Relaxed structures from a DFT study of these cases:
- bis(ethylcyclopentadienyl)ruthenium adsorbed on a full inhibitor layer of tris(dimethylamino)(methyl)silane (bound by SiMe(NMe2)3 + H* → SiC5H15N2* + C2H7N; 0.7 per nm²) on methylated amorphous SiO2 (a model of SiOCH), with 2.8 Si-CH3 and 1.4 OH per nm²
- the reaction O-H* + Ru(EtCp)2 → O-Ru(EtCp)* + EtCpH (Ru(EtCp)2 = bis(ethylcyclopentadienyl)ruthenium) at a full inhibitor layer of tris(dimethylamino)(methyl)silane (bound by SiMe(NMe2)3 + H* → SiC5H15N2* + C2H7N; 0.7 per nm²) on methylated amorphous SiO2 (a model of SiOCH), with 2.8 Si-CH3 and 1.4 OH per nm²
- the reaction O-[C5H15N2Si]* + Ru(EtCp)2 → O-Ru(EtCp)* + [C5H15N2Si]EtCp (Ru(EtCp)2 = bis(ethylcyclopentadienyl)ruthenium) at a full inhibitor layer of tris(dimethylamino)(methyl)silane (bound by SiMe(NMe2)3 + H* → SiC5H15N2* + C2H7N; 0.7 per nm²) on methylated amorphous SiO2 (a model of SiOCH), with 2.8 Si-CH3 and 1.4 OH per nm²

They can include metastable forms and reference structures, such as a clean host or a free molecule. Learned potentials proposed many of the starting structures, and made any amorphous part.

A slab (C23H52N2O56RuSi30), relaxed in r2SCAN+rVV10 with the first 34 atoms held:
164
Lattice="12.0481 0 0 -0.1842 12.0409 0 0 0 30" pbc="T T F"
H 6.495 8.504 6
H 1.397 2.37 6.221
H 5.891 4.253 6.189
H 11.44 11.547 6.236
O 0.269 11.591 6.618
O 0.771 2.226 6.933
O 8.161 3.645 7.092
H 10.633 4.226 7.212
Si 6.606 3.958 7.436
Si 6.571 8.685 7.449
Si 0.771 0.764 7.654
O 7.192 10.182 7.744
H 2.94 4.14 7.884
Si 9.444 3.98 8.027
O 5.941 2.668 8.148
O 7.549 7.546 8.092
O 5.076 8.57 8.086
O 2.237 0.405 8.21
O 6.488 5.182 8.481
O 9.145 0.083 8.704
O 11.695 0.874 8.784
O 9.067 5.368 8.81
O 3.884 10.753 8.875
O 9.703 2.679 8.951
Si 7.654 6.183 8.968
Si 7.948 10.878 9.001
Si 3.326 0.06 9.346
Si 10.2 1.178 9.301
Si 4.285 9.267 9.312
O 8.806 9.659 9.647
O 2.968 8.441 9.835
O 6.863 11.426 10.101
O 5.329 9.28 10.562
O 2.308 11.819 10.685
Si 3.015 4.302 9.332
O 3.008 5.896 9.47
O 4.472 1.165 9.662
Si 5.366 2.515 9.669
O 4.384 3.747 9.989
O 1.802 3.61 10.158
O 7.303 6.47 10.512
Si 2.847 7.025 10.585
O 6.536 2.622 10.81
O 10.324 1.088 10.904
Si 9.208 9.484 11.211
O 1.409 6.796 11.303
O 11.728 3.259 11.543
O 10.683 10.042 11.472
O 4.137 7.03 11.583
Si 1.299 3.322 11.673
O 9.025 7.97 11.717
Si 7.095 11.464 11.712
Si 10.466 2.334 11.929
O 9.037 3.153 11.872
Si 7.68 7.091 11.946
Si 4.97 8.4 11.917
Si 7.577 2.408 12.039
Si 2.015 0.301 12.135
O 7.934 0.843 12.068
O 8.179 10.35 12.095
O 1.98 1.937 12.212
O 0.32 11.853 12.339
O 6.411 7.96 12.516
O 1.673 4.58 12.659
O 5.864 11.254 12.736
Si 1.148 6.13 12.767
Si 11.433 10.626 12.779
O 3.967 9.244 12.862
O 8.018 5.947 13.009
O 0.284 9.378 13.27
O 2.755 11.625 13.26
O 10.759 1.828 13.421
O 11.685 6.139 13.368
O 7.061 2.748 13.539
H 9.242 3.87 13.771
O 1.914 7.182 13.76
O 10.391 11.254 13.869
Si 3.357 10.28 13.955
Si 1.123 8.503 14.346
Si 5.986 11.214 14.399
Si 10.323 0.708 14.506
O 9.175 4.278 14.643
Si 8.491 5.762 14.558
H 7.12 9.096 14.602
H 8.305 10.386 14.73
O 6.236 0.692 14.932
O 8.778 1.034 14.859
Si 7.361 1.859 14.914
Si 11.279 6.518 14.941
O 9.682 6.82 14.947
O 2.26 9.514 14.885
O 4.553 10.677 14.943
H 2.882 2.089 14.979
C 7.298 10.09 15.015
H 1.223 2.663 15.198
H 6.21 5.406 15.33
O 0.023 7.906 15.372
H 6.733 7.071 15.594
C 2.111 2.311 15.726
C 7.046 6.026 15.657
O 11.2 0.858 15.821
H 11.408 4.243 15.906
H 0.879 5.142 16.079
C 11.837 5.221 16.113
H 7.245 10.025 16.105
H 3.755 0.348 16.388
H 2.481 3.138 16.355
N 1.807 1.123 16.502
C 7.123 2.791 16.474
H 6.146 3.278 16.469
H 7.89 3.533 16.669
H 7.264 5.808 16.701
H 8.819 8.26 16.927
C 2.983 0.557 17.134
Si 0.213 0.865 17.069
H 11.566 5.512 17.131
H 7.122 2.064 17.29
H 9.767 2.251 17.346
H 0.411 10.465 17.272
H 8.651 11.966 17.307
H 6.038 11.357 17.594
H 2.552 11.661 17.633
H 3.427 1.237 17.881
C -0.05 11.24 17.89
N 11.742 2.193 18.027
C 8.616 8.191 17.985
C 10.381 2.669 18.141
H 10.343 3.763 18.055
H 6.432 7.69 18.071
H 10.954 10.958 18.052
C 8.136 11.805 18.243
C 6.754 11.476 18.395
C 7.358 7.883 18.591
H 4.19 10.279 18.605
H 1.595 2.387 18.889
H 10.608 8.634 18.888
H 0.444 11.234 18.866
C 0.576 2.754 19.027
H 0.603 3.85 18.954
C 9.568 8.384 19.031
H 9.92 2.402 19.102
Ru 7.976 9.87 19.229
C 8.711 11.893 19.548
H 4.794 9.062 19.722
C 4.302 10.034 19.663
H 9.924 0.09 19.771
C 6.465 11.35 19.791
C 7.54 7.886 20.007
H 0.26 2.502 20.05
H 3.303 9.946 20.092
C 8.909 8.202 20.29
C 5.121 11.09 20.397
H 4.561 12.034 20.415
C 7.683 11.615 20.499
H 6.782 7.681 20.748
H 11.499 8.987 21.086
H 5.257 10.795 21.442
H 10.346 10.242 21.535
C 9.537 8.24 21.647
H 7.794 11.607 21.573
C 10.686 9.232 21.772
H 9.898 7.234 21.896
H 8.761 8.475 22.382
H 11.095 9.23 22.783

A slab (C23H52N2O56RuSi30), relaxed in r2SCAN+rVV10 with the first 34 atoms held:
164
Lattice="12.0481 0 0 -0.1842 12.0409 0 0 0 30" pbc="T T F"
H 6.495 8.504 6
H 1.397 2.37 6.221
H 5.891 4.253 6.189
H 11.44 11.547 6.236
O 0.269 11.591 6.618
O 0.771 2.226 6.933
O 8.161 3.645 7.092
H 10.633 4.226 7.212
Si 6.606 3.958 7.436
Si 6.571 8.685 7.449
Si 0.771 0.764 7.654
O 7.192 10.182 7.744
H 2.94 4.14 7.884
Si 9.444 3.98 8.027
O 5.941 2.668 8.148
O 7.549 7.546 8.092
O 5.076 8.57 8.086
O 2.237 0.405 8.21
O 6.488 5.182 8.481
O 9.145 0.083 8.704
O 11.695 0.874 8.784
O 9.067 5.368 8.81
O 3.884 10.753 8.875
O 9.703 2.679 8.951
Si 7.654 6.183 8.968
Si 7.948 10.878 9.001
Si 3.326 0.06 9.346
Si 10.2 1.178 9.301
Si 4.285 9.267 9.312
O 8.806 9.659 9.647
O 2.968 8.441 9.835
O 6.863 11.426 10.101
O 5.329 9.28 10.562
O 2.308 11.819 10.685
Si 3.016 4.301 9.332
O 3.01 5.896 9.469
O 4.472 1.164 9.661
Si 5.366 2.514 9.669
O 4.385 3.747 9.989
O 1.804 3.607 10.158
O 7.304 6.468 10.513
Si 2.849 7.025 10.583
O 6.536 2.621 10.809
O 10.324 1.087 10.904
Si 9.207 9.484 11.211
O 1.409 6.794 11.298
O 11.728 3.259 11.54
O 10.683 10.041 11.474
O 4.137 7.03 11.582
Si 1.299 3.32 11.672
O 9.026 7.97 11.716
Si 7.095 11.464 11.713
Si 10.466 2.335 11.927
O 9.037 3.154 11.869
Si 7.682 7.091 11.947
Si 4.971 8.398 11.917
Si 7.577 2.408 12.037
Si 2.013 0.3 12.135
O 7.936 0.843 12.068
O 8.178 10.349 12.095
O 1.977 1.936 12.215
O 0.319 11.849 12.34
O 6.412 7.958 12.516
O 1.673 4.579 12.657
O 5.864 11.258 12.738
Si 1.147 6.129 12.762
Si 11.431 10.624 12.782
O 3.971 9.243 12.863
O 8.027 5.95 13.012
O 0.277 9.374 13.279
O 2.753 11.622 13.259
O 10.758 1.828 13.419
O 11.684 6.141 13.361
O 7.062 2.75 13.536
H 9.238 3.866 13.764
O 1.915 7.181 13.753
O 10.387 11.254 13.87
Si 3.357 10.278 13.955
Si 1.124 8.498 14.347
Si 5.983 11.221 14.401
Si 10.322 0.709 14.504
O 9.177 4.272 14.639
Si 8.497 5.759 14.561
H 7.11 9.1 14.624
H 8.3 10.387 14.745
O 6.234 0.699 14.933
O 8.778 1.037 14.86
Si 7.361 1.865 14.914
Si 11.289 6.504 14.94
O 2.261 9.509 14.884
O 4.549 10.684 14.943
O 9.692 6.807 14.962
C 7.291 10.098 15.028
H 2.937 1.969 15.124
H 1.285 2.576 15.306
H 6.215 5.402 15.331
O 0.033 7.891 15.377
H 6.735 7.071 15.575
C 7.049 6.027 15.654
O 11.207 0.866 15.812
C 2.148 2.191 15.853
H 11.42 4.218 15.87
H 0.903 5.102 16.022
C 11.863 5.19 16.085
H 7.23 10.045 16.119
H 3.727 0.182 16.516
C 7.124 2.801 16.471
H 2.516 2.991 16.514
H 6.148 3.29 16.464
N 1.792 0.989 16.586
H 7.893 3.542 16.665
H 7.262 5.824 16.703
H 8.823 8.304 16.988
Si 0.173 0.765 17.095
H 11.621 5.463 17.115
C 2.934 0.382 17.242
H 0.301 10.349 17.196
H 7.121 2.076 17.29
H 9.789 2.277 17.309
H 8.549 11.954 17.262
H 5.923 11.444 17.681
H 2.473 11.474 17.703
C -0.17 11.106 17.83
H 6.332 7.821 17.938
H 10.822 10.841 17.933
H 3.363 1.032 18.023
C 8.536 8.23 18.027
N 11.711 2.062 18.101
C 10.384 2.636 18.146
H 10.432 3.731 18.08
C 8.07 11.827 18.221
C 6.684 11.554 18.442
C 7.223 7.97 18.529
H 0.278 11.04 18.825
H 1.519 2.098 19.075
H 9.851 2.388 19.074
H 0.642 3.633 19.106
C 9.411 8.367 19.147
H 10.469 8.577 19.089
C 0.525 2.542 19.158
Ru 7.876 9.918 19.247
C 8.706 11.911 19.498
H 9.937 0.07 19.671
H 4.517 10.616 19.861
C 6.453 11.467 19.852
C 7.295 7.943 19.954
H 0.13 2.303 20.157
C 8.65 8.196 20.348
H 4.78 0.19 20.529
C 5.119 11.267 20.501
C 7.712 11.693 20.501
H 6.472 7.754 20.627
H 11.223 8.785 21.359
H 7.881 11.697 21.567
H 10.13 10.129 21.684
C 9.17 8.194 21.751
H 5.744 9.752 21.913
C 5.192 10.695 21.91
H 9.438 7.166 22.027
C 10.373 9.103 21.965
H 4.194 10.513 22.31
H 8.358 8.487 22.423
H 5.7 11.38 22.59
H 10.69 9.092 23.009

A slab (C23H52N2O56RuSi30), relaxed in r2SCAN+rVV10 with the first 34 atoms held:
164
Lattice="12.0481 0 0 -0.1842 12.0409 0 0 0 30" pbc="T T F"
H 6.495 8.504 6
H 1.397 2.37 6.221
H 5.891 4.253 6.189
H 11.44 11.547 6.236
O 0.269 11.591 6.618
O 0.771 2.226 6.933
O 8.161 3.645 7.092
H 10.633 4.226 7.212
Si 6.606 3.958 7.436
Si 6.571 8.685 7.449
Si 0.771 0.764 7.654
O 7.192 10.182 7.744
H 2.94 4.14 7.884
Si 9.444 3.98 8.027
O 5.941 2.668 8.148
O 7.549 7.546 8.092
O 5.076 8.57 8.086
O 2.237 0.405 8.21
O 6.488 5.182 8.481
O 9.145 0.083 8.704
O 11.695 0.874 8.784
O 9.067 5.368 8.81
O 3.884 10.753 8.875
O 9.703 2.679 8.951
Si 7.654 6.183 8.968
Si 7.948 10.878 9.001
Si 3.326 0.06 9.346
Si 10.2 1.178 9.301
Si 4.285 9.267 9.312
O 8.806 9.659 9.647
O 2.968 8.441 9.835
O 6.863 11.426 10.101
O 5.329 9.28 10.562
O 2.308 11.819 10.685
Si 3.015 4.3 9.332
O 3.005 5.895 9.47
O 4.471 1.165 9.661
Si 5.366 2.515 9.669
O 4.385 3.748 9.989
O 1.803 3.605 10.158
O 7.305 6.467 10.513
Si 2.846 7.025 10.583
O 6.535 2.62 10.81
O 10.323 1.088 10.904
Si 9.206 9.485 11.212
O 1.408 6.796 11.301
O 11.727 3.259 11.543
O 10.68 10.043 11.48
O 4.136 7.029 11.581
Si 1.298 3.32 11.672
O 9.023 7.971 11.717
Si 7.094 11.465 11.712
Si 10.464 2.335 11.928
O 9.035 3.154 11.871
Si 7.68 7.09 11.947
Si 4.969 8.398 11.916
Si 7.576 2.407 12.039
Si 2.013 0.299 12.136
O 7.935 0.842 12.07
O 8.176 10.349 12.095
O 1.977 1.935 12.215
O 0.32 11.849 12.343
O 6.41 7.957 12.514
O 1.674 4.579 12.657
O 5.86 11.257 12.734
Si 1.148 6.129 12.765
Si 11.43 10.625 12.787
O 3.969 9.241 12.863
O 8.021 5.953 13.015
O 0.276 9.375 13.283
O 2.754 11.622 13.26
O 10.753 1.83 13.421
O 11.686 6.139 13.367
O 7.061 2.747 13.539
H 9.232 3.871 13.774
O 1.916 7.181 13.756
O 10.391 11.258 13.879
Si 3.357 10.277 13.955
Si 1.124 8.498 14.35
Si 5.986 11.214 14.396
Si 10.323 0.714 14.512
O 9.165 4.277 14.647
Si 8.493 5.767 14.564
H 7.122 9.097 14.554
H 8.304 10.385 14.722
O 6.237 0.691 14.932
O 8.778 1.036 14.868
Si 7.359 1.861 14.916
Si 11.287 6.506 14.944
O 2.263 9.509 14.886
O 4.552 10.678 14.943
O 9.69 6.815 14.96
C 7.297 10.08 14.996
H 2.958 1.886 15.07
H 1.332 2.565 15.243
H 6.204 5.448 15.333
O 0.034 7.891 15.381
H 6.766 7.095 15.635
C 7.055 6.042 15.67
O 11.207 0.877 15.82
C 2.187 2.171 15.796
H 11.41 4.219 15.88
H 0.885 5.109 16.063
C 11.843 5.194 16.099
H 7.24 9.982 16.083
H 2.595 2.986 16.415
H 6.164 3.33 16.442
C 7.117 2.797 16.472
H 3.693 0.122 16.551
N 1.795 1.021 16.591
H 7.912 3.504 16.687
H 7.273 5.791 16.707
H 8.745 8.175 17.037
Si 0.175 0.851 17.105
H 11.574 5.47 17.122
C 2.918 0.402 17.269
H 7.06 2.07 17.285
H 0.13 10.424 17.329
H 8.309 11.906 17.268
H 9.723 2.118 17.504
H 5.749 11.063 17.487
H 2.415 11.54 17.79
C 11.816 11.251 17.947
H 3.386 1.076 18.007
N 11.747 2.218 18.03
H 10.265 3.715 18.029
C 8.546 8.149 18.098
H 10.75 11.082 18.13
C 10.375 2.637 18.207
H 6.419 7.449 18.223
C 7.772 11.733 18.19
C 6.42 11.281 18.304
H 3.959 9.858 18.476
C 7.322 7.76 18.726
H 1.632 2.512 18.778
H 0.585 3.935 18.863
H 0.275 11.203 18.914
C 0.609 2.842 18.965
H 10.489 8.826 18.966
C 9.476 8.49 19.127
H 10.006 2.438 19.224
Ru 7.752 9.83 19.249
C 4.063 9.662 19.544
C 8.283 11.924 19.511
H 4.647 8.747 19.654
C 6.088 11.181 19.694
H 9.46 0.224 19.762
H 0.359 2.605 20.01
H 3.064 9.49 19.95
C 7.503 7.862 20.139
H 4.106 11.705 20.221
C 4.752 10.819 20.262
C 8.836 8.319 20.397
C 7.247 11.585 20.434
H 6.766 7.631 20.894
H 11.334 9.398 21.131
H 4.874 10.578 21.322
H 10.064 10.554 21.525
H 7.316 11.625 21.512
C 9.457 8.492 21.748
C 10.504 9.598 21.811
H 9.916 7.541 22.047
H 8.664 8.689 22.474
H 10.915 9.689 22.817

A slab (C9H34N2O56Si30), relaxed in r2SCAN+rVV10 with the first 34 atoms held:
131
Lattice="12.0481 0 0 -0.1842 12.0409 0 0 0 27.5" pbc="T T F"
H 6.495 8.504 6
H 1.397 2.37 6.221
H 5.891 4.253 6.189
H 11.44 11.547 6.235
O 0.269 11.591 6.618
O 0.771 2.226 6.933
O 8.161 3.645 7.092
H 10.633 4.226 7.212
Si 6.606 3.958 7.436
Si 6.571 8.685 7.449
Si 0.771 0.764 7.654
O 7.192 10.182 7.743
H 2.94 4.14 7.884
Si 9.444 3.98 8.027
O 5.941 2.668 8.148
O 7.549 7.546 8.092
O 5.076 8.57 8.086
O 2.237 0.405 8.21
O 6.488 5.182 8.481
O 9.145 0.083 8.704
O 11.695 0.874 8.784
O 9.067 5.368 8.81
O 3.884 10.753 8.875
O 9.703 2.679 8.951
Si 7.654 6.183 8.968
Si 7.948 10.878 9
Si 3.326 0.06 9.347
Si 10.2 1.178 9.301
Si 4.285 9.267 9.312
O 8.806 9.659 9.647
O 2.968 8.441 9.835
O 6.863 11.426 10.101
O 5.329 9.28 10.562
O 2.308 11.819 10.685
Si 3.014 4.302 9.331
O 3.003 5.896 9.473
O 4.472 1.165 9.663
Si 5.366 2.516 9.67
O 4.383 3.748 9.989
O 1.8 3.607 10.153
O 7.304 6.467 10.515
Si 2.845 7.026 10.587
O 6.534 2.625 10.812
O 10.326 1.09 10.904
Si 9.211 9.481 11.209
O 1.409 6.793 11.311
O 11.729 3.265 11.547
O 10.691 10.029 11.467
O 4.136 7.031 11.584
Si 1.3 3.321 11.669
O 9.021 7.968 11.72
Si 7.101 11.465 11.711
Si 10.467 2.337 11.927
O 9.039 3.158 11.866
Si 4.966 8.403 11.917
Si 7.58 2.412 12.037
Si 7.672 7.096 11.95
Si 2.014 0.3 12.135
O 7.934 0.846 12.067
O 8.189 10.354 12.094
O 1.975 1.934 12.206
O 0.324 11.841 12.341
O 6.407 7.971 12.518
O 1.688 4.575 12.656
O 5.872 11.249 12.737
Si 1.162 6.123 12.777
Si 11.436 10.612 12.776
O 3.961 9.25 12.856
O 7.992 5.964 13.033
O 0.282 9.363 13.273
O 2.76 11.634 13.261
O 10.756 1.825 13.417
O 11.708 6.115 13.399
O 7.078 2.753 13.542
H 9.234 3.898 13.776
O 1.93 7.18 13.763
O 10.389 11.243 13.858
Si 3.359 10.286 13.952
Si 1.134 8.497 14.348
Si 5.986 11.221 14.399
Si 10.332 0.697 14.499
Si 8.494 5.792 14.574
O 9.167 4.302 14.651
H 7.095 9.098 14.705
H 8.303 10.375 14.702
H 2.824 2.256 14.816
O 6.237 0.704 14.921
O 8.789 1.02 14.862
Si 7.379 1.854 14.909
O 9.691 6.849 14.935
O 2.262 9.521 14.882
O 4.556 10.679 14.938
Si 11.282 6.519 14.96
C 7.303 10.116 15.039
H 1.153 2.758 15.11
O 0.048 7.896 15.383
H 6.233 5.46 15.453
C 2.076 2.435 15.596
C 7.096 6.067 15.733
H 6.795 7.116 15.694
O 11.229 0.838 15.8
H 11.345 4.252 15.955
H 7.28 10.131 16.131
H 3.847 0.605 16.17
H 2.439 3.267 16.222
H 0.803 5.148 16.226
C 11.763 5.232 16.177
N 1.854 1.224 16.363
C 7.169 2.773 16.482
H 6.214 3.299 16.491
H 7.97 3.478 16.681
H 7.364 5.838 16.765
C 3.079 0.703 16.941
Si 0.303 0.884 16.993
H 11.419 5.535 17.17
H 0.51 10.476 17.159
H 7.141 2.034 17.286
H 2.732 11.756 17.374
H 9.783 1.885 17.598
H 3.486 1.361 17.727
C 0.129 11.261 17.817
N 11.816 2.179 17.987
H 11.155 10.993 18.096
C 10.425 2.398 18.314
H 10.18 3.468 18.274
H 1.71 2.676 18.588
H 0.727 11.259 18.73
C 0.676 2.848 18.892
H 0.5 3.932 18.886
H 10.171 2.042 19.324
H 0.565 2.504 19.932

A slab (C9H34N2O56Si30), relaxed in r2SCAN+rVV10 with the first 34 atoms held:
131
Lattice="12.0481 0 0 -0.1842 12.0409 0 0 0 27.5" pbc="T T F"
H 6.495 8.504 6
H 1.397 2.37 6.221
H 5.891 4.253 6.189
H 11.44 11.547 6.235
O 0.269 11.591 6.618
O 0.771 2.226 6.933
O 8.161 3.645 7.092
H 10.633 4.226 7.212
Si 6.606 3.958 7.436
Si 6.571 8.685 7.449
Si 0.771 0.764 7.654
O 7.192 10.182 7.743
H 2.94 4.14 7.884
Si 9.444 3.98 8.027
O 5.941 2.668 8.148
O 7.549 7.546 8.092
O 5.076 8.57 8.086
O 2.237 0.405 8.21
O 6.488 5.182 8.481
O 9.145 0.083 8.704
O 11.695 0.874 8.784
O 9.067 5.368 8.81
O 3.884 10.753 8.875
O 9.703 2.679 8.951
Si 7.654 6.183 8.968
Si 7.948 10.878 9
Si 3.326 0.06 9.347
Si 10.2 1.178 9.301
Si 4.285 9.267 9.312
O 8.806 9.659 9.647
O 2.968 8.441 9.835
O 6.863 11.426 10.101
O 5.329 9.28 10.562
O 2.308 11.819 10.685
Si 3.014 4.302 9.331
O 3.002 5.896 9.475
O 4.472 1.165 9.662
Si 5.366 2.516 9.67
O 4.383 3.748 9.989
O 1.8 3.607 10.153
O 7.303 6.468 10.515
Si 2.845 7.027 10.588
O 6.534 2.627 10.812
O 10.327 1.09 10.904
Si 9.21 9.481 11.21
O 1.409 6.795 11.314
O 11.729 3.265 11.547
O 10.69 10.03 11.466
O 4.136 7.032 11.585
Si 1.301 3.321 11.669
O 9.02 7.969 11.72
Si 7.101 11.466 11.711
Si 10.468 2.337 11.927
O 9.041 3.158 11.867
Si 4.966 8.404 11.918
Si 7.581 2.413 12.036
Si 7.671 7.096 11.95
Si 2.015 0.3 12.135
O 7.934 0.847 12.066
O 8.188 10.355 12.094
O 1.976 1.935 12.206
O 0.323 11.842 12.339
O 6.407 7.972 12.518
O 1.69 4.575 12.656
O 5.872 11.251 12.737
Si 1.162 6.123 12.779
Si 11.437 10.613 12.774
O 3.961 9.25 12.857
O 7.991 5.963 13.031
O 0.285 9.364 13.27
O 2.76 11.634 13.261
O 10.758 1.824 13.417
O 11.709 6.111 13.403
O 7.078 2.755 13.541
H 9.239 3.9 13.772
O 1.931 7.18 13.764
O 10.39 11.242 13.858
Si 3.359 10.286 13.952
Si 1.134 8.498 14.347
Si 5.985 11.225 14.399
Si 10.331 0.696 14.498
O 9.169 4.302 14.648
Si 8.494 5.791 14.572
H 7.088 9.101 14.719
H 8.302 10.371 14.691
H 2.79 2.313 14.798
O 6.234 0.708 14.92
O 8.786 1.017 14.855
Si 7.379 1.855 14.907
O 9.689 6.851 14.931
O 2.262 9.521 14.883
O 4.556 10.681 14.939
Si 11.28 6.522 14.962
C 7.304 10.121 15.04
H 1.116 2.786 15.117
O 0.046 7.899 15.382
H 6.236 5.452 15.454
C 2.048 2.468 15.588
C 7.095 6.064 15.731
H 6.789 7.111 15.687
O 11.221 0.839 15.803
H 11.344 4.258 15.969
H 3.848 0.656 16.118
H 7.291 10.148 16.132
H 2.405 3.295 16.224
C 11.753 5.242 16.19
N 1.849 1.242 16.339
H 0.792 5.164 16.256
C 7.18 2.771 16.484
H 6.229 3.305 16.5
H 7.987 3.467 16.686
H 7.366 5.841 16.764
C 3.086 0.729 16.897
Si 0.309 0.881 16.983
H 0.516 10.472 17.11
H 11.392 5.548 17.176
H 7.148 2.026 17.283
H 2.758 11.773 17.313
H 9.788 1.833 17.644
H 3.491 1.379 17.691
C 0.152 11.249 17.787
N 11.823 2.163 17.995
H 11.183 10.98 18.084
C 10.434 2.361 18.346
H 10.17 3.427 18.305
H 1.719 2.685 18.567
H 0.77 11.23 18.687
C 0.687 2.842 18.887
H 0.497 3.923 18.888
H 10.204 2.006 19.362
H 0.597 2.493 19.928

A slab (C23H52N2O56RuSi30), relaxed in r2SCAN+rVV10 with the first 34 atoms held:
164
Lattice="12.0481 0 0 -0.1842 12.0409 0 0 0 30" pbc="T T F"
H 6.495 8.504 6
H 1.397 2.37 6.221
H 5.891 4.253 6.189
H 11.44 11.547 6.235
O 0.269 11.591 6.618
O 0.771 2.226 6.933
O 8.161 3.645 7.092
H 10.633 4.226 7.212
Si 6.606 3.958 7.436
Si 6.571 8.685 7.449
Si 0.771 0.764 7.654
O 7.192 10.182 7.744
H 2.94 4.14 7.884
Si 9.444 3.98 8.027
O 5.941 2.668 8.148
O 7.549 7.546 8.092
O 5.076 8.57 8.086
O 2.237 0.405 8.21
O 6.488 5.182 8.481
O 9.145 0.083 8.704
O 11.695 0.874 8.784
O 9.067 5.368 8.81
O 3.884 10.753 8.875
O 9.703 2.679 8.951
Si 7.654 6.183 8.968
Si 7.948 10.878 9.001
Si 3.326 0.06 9.346
Si 10.2 1.178 9.301
Si 4.285 9.267 9.312
O 8.806 9.659 9.647
O 2.968 8.441 9.835
O 6.863 11.426 10.101
O 5.329 9.28 10.562
O 2.308 11.819 10.685
Si 3.031 4.29 9.317
O 3.062 5.887 9.434
O 4.472 1.161 9.663
Si 5.363 2.512 9.658
O 4.385 3.74 9.995
O 1.816 3.564 10.108
Si 2.867 7.01 10.543
O 7.336 6.38 10.554
O 6.546 2.645 10.758
O 10.349 1.102 10.904
O 1.401 6.752 11.188
Si 9.183 9.469 11.213
O 11.76 3.285 11.52
O 10.661 10.003 11.52
Si 1.328 3.294 11.629
O 4.123 7.034 11.582
O 9.058 3.21 11.693
O 9.005 7.946 11.662
Si 7.101 11.498 11.727
Si 10.461 2.4 11.878
Si 4.979 8.391 11.915
O 7.917 0.898 12.042
Si 7.623 2.485 11.952
Si 7.701 7.032 11.995
Si 1.965 0.266 12.121
O 8.17 10.362 12.098
O 1.953 1.9 12.209
O 0.277 11.809 12.337
O 6.414 7.936 12.498
O 1.793 4.554 12.573
Si 1.191 6.077 12.645
Si 11.367 10.62 12.831
O 5.909 11.286 12.816
O 4.025 9.246 12.906
O 11.737 5.986 13.237
O 8.064 6.063 13.227
O 2.665 11.55 13.241
O 10.694 1.914 13.39
O 7.141 2.927 13.431
O 0.139 9.367 13.449
O 1.911 7.174 13.623
O 10.328 11.322 13.878
H 9.889 8.363 14.037
Si 3.305 10.244 13.962
H 8.237 8.934 14.132
Si 1.072 8.388 14.347
Si 10.228 0.793 14.451
Si 5.85 11.46 14.468
C 8.976 8.316 14.632
H 5.039 5.482 14.699
O 6.05 1.004 14.8
O 8.664 1.063 14.753
Si 7.327 2.022 14.788
Si 8.508 6.529 14.781
H 5.631 8.103 14.768
Si 11.515 6.066 14.88
O 2.232 9.407 14.873
O 4.422 10.841 14.954
H 1.381 1.831 15.114
O 9.96 5.817 15.153
O 0.057 7.573 15.333
H 8.111 10.724 15.251
H 2.979 1.115 15.381
H 1.486 4.772 15.475
C 4.701 6.18 15.451
C 5.034 7.582 15.497
H 0.017 3.784 15.556
H 9.2 8.762 15.599
C 7.078 10.633 15.564
H 6.854 9.582 15.743
O 11.099 1.029 15.777
C 0.434 4.772 15.766
C 2.095 1.526 15.879
O 7.491 6.06 15.884
H 11.476 10.092 16.179
C 7.346 3.019 16.308
H 2.415 2.431 16.422
H 6.48 3.676 16.372
H 8.225 3.662 16.366
H 6.969 11.16 16.519
C 3.941 5.872 16.596
C 4.469 8.125 16.67
N 1.507 0.542 16.765
H 0.383 4.934 16.847
H 3.551 4.9 16.862
Si 11.881 0.335 17.045
H 4.524 9.159 16.978
C 11.195 10.592 17.108
H 7.343 2.337 17.163
Ru 5.956 6.587 17.218
H 10.111 10.492 17.198
H 3.098 11.545 17.204
C 3.803 7.07 17.379
H 1.042 7.379 17.634
H 9.286 8.33 17.609
C 2.457 0.009 17.721
H 8.806 5.678 17.729
H 1.852 8.922 17.838
H 11.651 10.044 17.934
H 7.96 9.391 18.059
C 1.664 7.959 18.316
H 2.892 0.8 18.353
C 8.546 8.528 18.387
H 1.789 11.33 18.384
N 11.429 1.098 18.518
H 0.971 2.46 18.462
C 7.666 7.335 18.547
H 11.423 3.222 18.592
H 6.815 4.111 18.618
C 8.222 5.924 18.616
C 2.982 7.241 18.616
H 9.646 0.006 18.729
C 6.91 5.184 18.675
H 9.428 1.764 18.759
C -0.019 2.359 18.908
C 10.095 0.942 19.064
H 2.781 6.263 19.06
C 6.407 7.36 19.186
H 1.1 8.134 19.234
C 5.935 6.011 19.28
H 3.544 7.817 19.358
H 8.851 5.762 19.509
H 5.885 8.246 19.524
H 9.912 9.729 19.589
H 4.998 5.696 19.714
C 9.269 8.856 19.7
H 0.088 2.413 19.999
H 9.893 8.019 20.021
H 10.121 0.928 20.161
H 8.551 9.06 20.497
